Relaxed structures: MgMoO4

Hydrostatic pressure was applied to MgMoO4. The atoms and the lattice relaxed at each pressure.

MgMoO4 (P2/c), relaxed in BLYP (SIESTA):
{"group": "P2/c", "cell": {"a": 4.786, "b": 5.844, "c": 5.0, "beta": 90.28}, "sites": [["Mg", "2e", 0, 0.1784, 0.75], ["Mo", "2f", 0.5, 0.3124, 0.25], ["O", "4g", 0.243, 0.1233, 0.0997], ["O", "4g", 0.2855, 0.393, 0.5585]]}

MgMoO4 (P2/c), at 2 GPa, relaxed in r2SCAN (our DFT code):
{"group": "P2/c", "cell": {"a": 4.668, "b": 5.669, "c": 4.867, "beta": 90.09}, "sites": [["Mg", "2e", 0, 0.1762, 0.75], ["Mo", "2f", 0.5, 0.3101, 0.25], ["O", "4g", 0.2434, 0.1203, 0.4031], ["O", "4g", 0.2825, 0.3936, 0.9403]]}

MgMoO4 (P2/c), at 2 GPa, relaxed in PBEsol (our DFT code):
{"group": "P2/c", "cell": {"a": 4.673, "b": 5.657, "c": 4.862, "beta": 90.02}, "sites": [["Mg", "2e", 0, 0.1767, 0.75], ["Mo", "2f", 0.5, 0.3119, 0.25], ["O", "4g", 0.2428, 0.1204, 0.0983], ["O", "4g", 0.2832, 0.3947, 0.5609]]}

MgMoO4 (P2/c), at 2 GPa, relaxed in SCAN+rVV10 (VASP):
{"group": "P2/c", "cell": {"a": 4.641, "b": 5.641, "c": 4.854, "beta": 90.18}, "sites": [["Mg", "2e", 0, 0.1747, 0.75], ["Mo", "2f", 0.5, 0.3096, 0.25], ["O", "4g", 0.2424, 0.1186, 0.4041], ["O", "4g", 0.2813, 0.3935, 0.9389]]}

MgMoO4 (P2/c), at 2 GPa, relaxed in r2SCAN+D3(BJ) (our DFT code):
{"group": "P2/c", "cell": {"a": 4.653, "b": 5.647, "c": 4.854, "beta": 90.13}, "sites": [["Mg", "2e", 0, 0.1759, 0.75], ["Mo", "2f", 0.5, 0.3099, 0.25], ["O", "4g", 0.2432, 0.1194, 0.4037], ["O", "4g", 0.2816, 0.3939, 0.94]]}

MgMoO4 (P2/c), at 2 GPa, relaxed in HSE06 (our DFT code):
{"group": "P2/c", "cell": {"a": 4.669, "b": 5.665, "c": 4.854, "beta": 90.1}, "sites": [["Mg", "2e", 0, 0.179, 0.75], ["Mo", "2f", 0.5, 0.3111, 0.25], ["O", "4g", 0.245, 0.1226, 0.0985], ["O", "4g", 0.2843, 0.3938, 0.5582]]}

MgMoO4 (P2/c), at 2 GPa, relaxed in BLYP (SIESTA):
{"group": "P2/c", "cell": {"a": 4.758, "b": 5.806, "c": 4.98, "beta": 90.21}, "sites": [["Mg", "2e", 0, 0.1778, 0.75], ["Mo", "2f", 0.5, 0.3121, 0.25], ["O", "4g", 0.2426, 0.1217, 0.0992], ["O", "4g", 0.2841, 0.3935, 0.5593]]}

MgMoO4 (P2/c), at 4 GPa, relaxed in r2SCAN (our DFT code):
{"group": "P2/c", "cell": {"a": 4.648, "b": 5.64, "c": 4.851, "beta": 90.14}, "sites": [["Mg", "2e", 0, 0.1758, 0.75], ["Mo", "2f", 0.5, 0.3097, 0.25], ["O", "4g", 0.2431, 0.1191, 0.4039], ["O", "4g", 0.2814, 0.394, 0.9399]]}

MgMoO4 (P2/c), at 4 GPa, relaxed in PBEsol (our DFT code):
{"group": "P2/c", "cell": {"a": 4.652, "b": 5.628, "c": 4.845, "beta": 90.04}, "sites": [["Mg", "2e", 0, 0.1764, 0.75], ["Mo", "2f", 0.5, 0.3114, 0.25], ["O", "4g", 0.2426, 0.119, 0.4025], ["O", "4g", 0.282, 0.3952, 0.9388]]}

MgMoO4 (P2/c), at 4 GPa, relaxed in SCAN+rVV10 (VASP):
{"group": "P2/c", "cell": {"a": 4.623, "b": 5.613, "c": 4.837, "beta": 90.23}, "sites": [["Mg", "2e", 0, 0.1745, 0.75], ["Mo", "2f", 0.5, 0.3091, 0.25], ["O", "4g", 0.2421, 0.1175, 0.4048], ["O", "4g", 0.2803, 0.3939, 0.9385]]}

MgMoO4 (P2/c), at 4 GPa, relaxed in r2SCAN+D3(BJ) (our DFT code):
{"group": "P2/c", "cell": {"a": 4.633, "b": 5.619, "c": 4.838, "beta": 90.19}, "sites": [["Mg", "2e", 0, 0.1755, 0.75], ["Mo", "2f", 0.5, 0.3095, 0.25], ["O", "4g", 0.2429, 0.1182, 0.4044], ["O", "4g", 0.2805, 0.3944, 0.9396]]}

MgMoO4 (P2/c), at 4 GPa, relaxed in HSE06 (our DFT code):
{"group": "P2/c", "cell": {"a": 4.649, "b": 5.635, "c": 4.837, "beta": 90.03}, "sites": [["Mg", "2e", 0, 0.1783, 0.75], ["Mo", "2f", 0.5, 0.3106, 0.25], ["O", "4g", 0.2447, 0.1212, 0.0979], ["O", "4g", 0.2832, 0.3942, 0.5587]]}

MgMoO4 (P2/c), at 4 GPa, relaxed in BLYP (SIESTA):
{"group": "P2/c", "cell": {"a": 4.733, "b": 5.77, "c": 4.961, "beta": 90.15}, "sites": [["Mg", "2e", 0, 0.1772, 0.75], ["Mo", "2f", 0.5, 0.3117, 0.25], ["O", "4g", 0.2422, 0.1201, 0.0986], ["O", "4g", 0.2828, 0.3941, 0.5598]]}

MgMoO4 (P2/c), at 6 GPa, relaxed in r2SCAN (our DFT code):
{"group": "P2/c", "cell": {"a": 4.629, "b": 5.614, "c": 4.835, "beta": 90.2}, "sites": [["Mg", "2e", 0, 0.1755, 0.75], ["Mo", "2f", 0.5, 0.3093, 0.25], ["O", "4g", 0.2428, 0.1179, 0.4046], ["O", "4g", 0.2803, 0.3945, 0.9396]]}

MgMoO4 (P2/c), at 6 GPa, relaxed in PBEsol (our DFT code):
{"group": "P2/c", "cell": {"a": 4.632, "b": 5.602, "c": 4.828, "beta": 90.1}, "sites": [["Mg", "2e", 0, 0.1762, 0.75], ["Mo", "2f", 0.5, 0.3109, 0.25], ["O", "4g", 0.2423, 0.1177, 0.4034], ["O", "4g", 0.2808, 0.3957, 0.9385]]}

MgMoO4 (P2/c), at 6 GPa, relaxed in SCAN+rVV10 (VASP):
{"group": "P2/c", "cell": {"a": 4.608, "b": 5.587, "c": 4.82, "beta": 90.3}, "sites": [["Mg", "2e", 0, 0.1745, 0.75], ["Mo", "2f", 0.5, 0.3083, 0.25], ["O", "4g", 0.2419, 0.1162, 0.4056], ["O", "4g", 0.2794, 0.3945, 0.9382]]}

MgMoO4 (P2/c), at 6 GPa, relaxed in r2SCAN+D3(BJ) (our DFT code):
{"group": "P2/c", "cell": {"a": 4.615, "b": 5.594, "c": 4.822, "beta": 90.24}, "sites": [["Mg", "2e", 0, 0.1753, 0.75], ["Mo", "2f", 0.5, 0.309, 0.25], ["O", "4g", 0.2426, 0.1171, 0.4052], ["O", "4g", 0.2795, 0.3949, 0.9393]]}

MgMoO4 (P2/c), at 6 GPa, relaxed in HSE06 (our DFT code):
{"group": "P2/c", "cell": {"a": 4.63, "b": 5.607, "c": 4.822, "beta": 90.02}, "sites": [["Mg", "2e", 0, 0.1778, 0.75], ["Mo", "2f", 0.5, 0.3102, 0.25], ["O", "4g", 0.2444, 0.1199, 0.4028], ["O", "4g", 0.2822, 0.3947, 0.9409]]}

MgMoO4 (P2/c), at 6 GPa, relaxed in BLYP (SIESTA):
{"group": "P2/c", "cell": {"a": 4.711, "b": 5.737, "c": 4.943, "beta": 90.11}, "sites": [["Mg", "2e", 0, 0.1768, 0.75], ["Mo", "2f", 0.5, 0.3114, 0.25], ["O", "4g", 0.242, 0.1188, 0.0978], ["O", "4g", 0.2815, 0.3946, 0.5602]]}
